Relaxed structures: P-421c Pd4S(110) on Pnma PtGe(011)

1 cell of Pd4S(110) on 1 of PtGe(011), with [001] along [100]; the film is strained by +2.8% and −1.8% in the plane and −0.3% along its normal. The learned potential PET-MAD placed the film on the substrate, for up to three pairs of terminations. DFT then relaxed up to 6 Å on each side of the interface, with the rest of the substrate held and the rest of the film rigid, and the same atoms of each slab alone.

The interface (16 Ge, 32 Pd, 16 Pt and 8 S atoms), relaxed in r2SCAN+rVV10:
72
Lattice="5.7568 0 0 0 7.1339 0 0 0 40.32" pbc="T T F"
Ge 4.763 3.074 7.185
Ge 3.878 6.644 7.184
Pt 2.877 1.638 8.115
Pt 5.756 5.206 8.12
Pt 5.699 0.985 8.335
Pt 2.938 4.552 8.334
Ge 1.068 3.094 9.128
Ge 1.812 6.663 9.13
Ge 4.002 1.337 10.281
Ge 4.634 4.902 10.284
Pt 2.84 3.409 11.181
Pt 0.037 6.978 11.183
Pt 5.752 2.833 11.47
Pt 2.883 6.4 11.47
Ge 1.809 1.363 12.388
Ge 1.07 4.93 12.388
Ge 3.948 3.243 13.416
Ge 4.687 6.81 13.416
Pt 5.729 1.761 14.321
Pt 2.907 5.348 14.352
Pt 2.854 1.166 14.632
Pt 5.752 4.737 14.585
Ge 1.813 3.282 15.495
Ge 1.092 6.804 15.528
Ge 4.611 1.492 16.621
Ge 3.759 5.157 16.824
Pt 5.665 3.62 17.213
Pt 2.763 0.189 17.434
Pt 5.739 6.501 17.68
Pt 2.751 3.062 17.753
Ge 0.831 1.556 18.679
Ge 1.281 4.711 19.05
Pd 4.875 3.002 19.767
Pd 1.901 6.912 19.973
Pd 4.699 0.19 20.08
Pd 2.112 2.745 20.462
Pd 0.444 4.786 21.411
Pd 3.361 5.233 21.572
S 4.23 3.127 21.997
Pd 0.298 1.609 22.211
S 1.398 6.739 22.231
Pd 3.266 1.019 22.375
Pd 2.207 3.491 23.444
Pd 5.174 6.265 23.489
Pd 5.147 3.53 24.072
Pd 2.325 6.216 24.199
Pd 0.497 1.016 25.186
Pd 3.382 1.601 25.184
S 1.427 3.089 25.606
S 4.296 6.654 25.604
Pd 3.376 4.576 26.024
Pd 0.501 5.164 26.024
Pd 5.173 2.678 27.116
Pd 2.29 7.069 27.11
Pd 2.292 2.675 27.719
Pd 5.172 7.072 27.713
Pd 0.493 4.568 28.796
Pd 3.377 5.183 28.792
S 4.282 3.099 29.219
S 1.411 6.645 29.216
Pd 3.399 1.016 29.638
Pd 0.52 1.585 29.644
Pd 2.316 3.471 30.691
Pd 5.193 6.273 30.699
Pd 5.195 3.453 31.313
Pd 2.308 6.292 31.315
Pd 0.405 1.046 32.535
Pd 3.284 1.566 32.522
S 1.475 3.099 32.814
S 4.351 6.646 32.816
Pd 3.346 4.537 33.115
Pd 0.464 5.207 33.122

The slab of Pnma PtGe(011) alone (16 Ge and 16 Pt atoms), relaxed in r2SCAN+rVV10:
32
Lattice="5.7568 0 0 0 7.1339 0 0 0 25.6" pbc="T T F"
Ge 4.763 3.074 7.085
Ge 3.878 6.644 7.083
Pt 2.877 1.638 8.014
Pt 5.756 5.206 8.019
Pt 5.699 0.985 8.234
Pt 2.938 4.552 8.233
Ge 1.068 3.094 9.028
Ge 1.812 6.663 9.029
Ge 4.002 1.337 10.181
Ge 4.634 4.902 10.183
Pt 2.84 3.409 11.081
Pt 0.037 6.978 11.082
Pt 5.752 2.833 11.37
Pt 2.883 6.4 11.37
Ge 1.809 1.363 12.288
Ge 1.07 4.93 12.288
Ge 3.948 3.243 13.316
Ge 4.687 6.81 13.316
Pt 5.725 1.764 14.235
Pt 2.91 5.331 14.234
Pt 2.888 1.18 14.506
Pt 5.747 4.747 14.506
Ge 1.742 3.248 15.381
Ge 1.137 6.815 15.381
Ge 4.707 1.461 16.623
Ge 3.928 5.028 16.623
Pt 2.826 0.007 17.345
Pt 0.052 3.574 17.345
Pt 2.842 2.901 17.517
Pt 0.036 6.468 17.517
Ge 1.071 1.44 18.579
Ge 1.808 5.007 18.578

The strained slab of P-421c Pd4S(110) alone (32 Pd and 8 S atoms), relaxed in r2SCAN+rVV10:
40
Lattice="5.7568 0 0 0 7.1339 0 0 0 26.88" pbc="T T F"
Pd 2.51 0.265 6.879
Pd 5.395 2.365 6.877
Pd 2.457 2.841 7.423
Pd 5.333 6.924 7.424
Pd 0.551 4.478 8.375
Pd 3.429 5.288 8.377
S 4.34 3.202 8.677
S 1.46 6.563 8.681
Pd 3.714 1.103 9.312
Pd 0.835 1.529 9.314
Pd 2.386 3.574 10.324
Pd 5.266 6.19 10.325
Pd 5.241 3.443 10.864
Pd 2.363 6.324 10.867
Pd 0.525 1.024 11.988
Pd 3.41 1.609 11.986
S 1.455 3.097 12.408
S 4.324 6.663 12.405
Pd 3.404 4.584 12.826
Pd 0.528 5.172 12.826
Pd 5.201 2.686 13.917
Pd 2.318 7.077 13.912
Pd 2.32 2.684 14.521
Pd 5.199 7.08 14.514
Pd 0.52 4.576 15.598
Pd 3.404 5.191 15.594
S 4.309 3.108 16.02
S 1.439 6.654 16.018
Pd 3.427 1.024 16.44
Pd 0.548 1.593 16.446
Pd 2.343 3.479 17.492
Pd 5.221 6.281 17.5
Pd 5.223 3.461 18.114
Pd 2.336 6.3 18.116
Pd 0.433 1.054 19.337
Pd 3.312 1.575 19.324
S 1.503 3.108 19.615
S 4.378 6.655 19.617
Pd 3.374 4.545 19.916
Pd 0.492 5.215 19.924

The interface (16 Ge, 32 Pd, 16 Pt and 8 S atoms), relaxed in r2SCAN+rVV10:
72
Lattice="5.7568 0 0 0 7.1339 0 0 0 40.32" pbc="T T F"
Ge 4.763 3.074 7.116
Ge 3.878 6.644 7.115
Pt 2.877 1.638 8.046
Pt 5.756 5.206 8.051
Pt 5.699 0.985 8.266
Pt 2.938 4.552 8.265
Ge 1.068 3.094 9.06
Ge 1.812 6.663 9.061
Ge 4.002 1.337 10.212
Ge 4.634 4.902 10.215
Pt 2.84 3.409 11.113
Pt 0.037 6.978 11.114
Pt 5.752 2.833 11.402
Pt 2.883 6.4 11.401
Ge 1.809 1.363 12.319
Ge 1.07 4.93 12.319
Ge 3.948 3.243 13.348
Ge 4.687 6.81 13.348
Pt 5.743 1.786 14.226
Pt 2.907 5.339 14.274
Pt 0.006 4.741 14.54
Pt 2.882 1.189 14.583
Ge 1.093 6.852 15.413
Ge 1.779 3.271 15.455
Ge 4.641 1.61 16.552
Ge 3.9 5.178 16.627
Pt 5.738 3.731 17.321
Pt 2.819 0.156 17.375
Pt 5.742 6.674 17.561
Pt 2.792 3.022 17.687
Ge 1.81 5.167 18.457
Ge 0.795 1.692 18.687
Pd 4.844 3.19 19.962
Pd 4.764 0.368 20.083
Pd 1.895 7.01 20.061
S 2.99 1.955 20.722
Pd 1.853 4.049 20.669
S 5.483 5.358 20.751
Pd 0.931 1.6 21.977
Pd 3.633 5.913 22.03
Pd 0.88 5.971 22.6
Pd 3.918 1.583 22.701
Pd 2.012 3.486 23.648
Pd 4.889 4.076 23.706
S 0.094 1.998 24.142
S 2.931 5.524 24.21
Pd 2.026 0.482 24.521
Pd 4.929 7.01 24.573
Pd 3.855 2.374 25.635
Pd 0.981 5.116 25.64
Pd 0.98 2.377 26.237
Pd 3.857 5.114 26.244
Pd 4.947 0.473 27.329
Pd 2.061 7.022 27.331
S 0.104 5.526 27.748
S 2.991 1.96 27.751
Pd 4.941 3.448 28.169
Pd 2.065 4.036 28.169
Pd 1.06 1.677 29.313
Pd 3.933 5.811 29.312
Pd 3.959 1.43 29.817
Pd 1.077 6.058 29.811
Pd 2.539 3.554 30.845
Pd 5.422 3.937 30.847
S 0.074 1.806 31.457
S 2.956 5.678 31.462
Pd 2.062 0.619 31.794
Pd 4.943 6.863 31.795
Pd 4.014 2.161 32.781
Pd 1.139 5.329 32.791
Pd 1.191 2.756 33.191
Pd 4.074 4.731 33.198

The strained slab of P-421c Pd4S(110) alone (32 Pd and 8 S atoms), relaxed in r2SCAN+rVV10:
40
Lattice="5.7568 0 0 0 7.1339 0 0 0 26.88" pbc="T T F"
S 3.774 2.076 6.921
S 0.896 5.497 6.92
Pd 2.355 0.213 7.104
Pd 5.234 0.228 7.105
Pd 2.353 3.8 7.721
Pd 5.231 3.775 7.721
Pd 0.954 1.616 8.903
Pd 3.832 5.96 8.902
Pd 3.833 1.705 9.253
Pd 0.955 5.871 9.251
Pd 2.058 3.489 10.483
Pd 4.939 4.09 10.485
S 5.751 2.009 10.912
S 2.877 5.566 10.914
Pd 2.042 0.513 11.261
Pd 4.921 7.06 11.261
Pd 3.829 2.417 12.36
Pd 0.956 5.159 12.365
Pd 0.954 2.419 12.962
Pd 3.831 5.157 12.968
Pd 4.921 0.516 14.053
Pd 2.036 7.064 14.055
S 2.966 2.003 14.475
S 0.078 5.569 14.473
Pd 4.915 3.49 14.893
Pd 2.04 4.079 14.893
Pd 1.034 1.72 16.037
Pd 3.908 5.853 16.037
Pd 3.933 1.473 16.542
Pd 1.051 6.101 16.535
Pd 2.513 3.596 17.57
Pd 5.396 3.98 17.571
S 0.048 1.849 18.181
S 2.93 5.721 18.187
Pd 2.036 0.662 18.519
Pd 4.918 6.906 18.519
Pd 3.988 2.204 19.505
Pd 1.114 5.372 19.515
Pd 1.165 2.799 19.915
Pd 4.049 4.773 19.922
